Relaxed surfaces of MgTi4N5 (I4/m)

Miller indices refer to the conventional cell with roughly a = 6.7 Å, c = 4.2 Å. A slab's termination, or an adsorbate's site, needn't be the most stable one. Unless it was free, the lattice is the bulk crystal's, which may come from another functional.

A (001) slab with N added as an adsorbate (Mg4N21Ti16), relaxed in RPBE with the first 20 atoms held:
41
Lattice="6.7795 0 0 0 6.7795 0 0 0 21.1038" pbc="T T F"
Mg 0 0 6.019
N 3.39 3.39 6.04
N 4.692 0.68 6.075
N 0.68 2.087 6.075
N 6.1 4.692 6.075
N 2.087 6.1 6.075
Ti 2.711 1.345 6.245
Ti 5.434 2.711 6.245
Ti 1.345 4.068 6.245
Ti 4.068 5.434 6.245
N 0 0 8.234
N 2.721 1.34 8.204
N 5.439 2.721 8.204
Mg 3.39 3.39 8.23
N 1.34 4.059 8.204
N 4.059 5.439 8.204
Ti 4.792 0.683 8.274
Ti 0.683 1.987 8.274
Ti 6.097 4.792 8.274
Ti 1.987 6.097 8.274
Ti 2.722 1.389 10.335
Ti 5.388 2.696 10.33
Ti 1.369 4.089 10.323
Ti 4.111 5.398 10.328
Mg 6.764 0 10.369
N 4.727 0.675 10.426
N 0.678 2.06 10.39
N 3.392 3.391 10.376
N 6.108 4.721 10.424
N 2.053 6.109 10.388
Ti 1.953 6.128 12.339
Ti 0.685 2.028 12.352
N 0.102 0.078 12.495
Ti 4.769 0.645 12.493
N 2.7 1.297 12.537
N 5.467 2.692 12.546
N 1.269 4.074 12.519
Ti 6.097 4.693 12.48
Mg 3.349 3.327 12.594
N 3.921 5.401 12.601
N 4.824 5.758 13.629
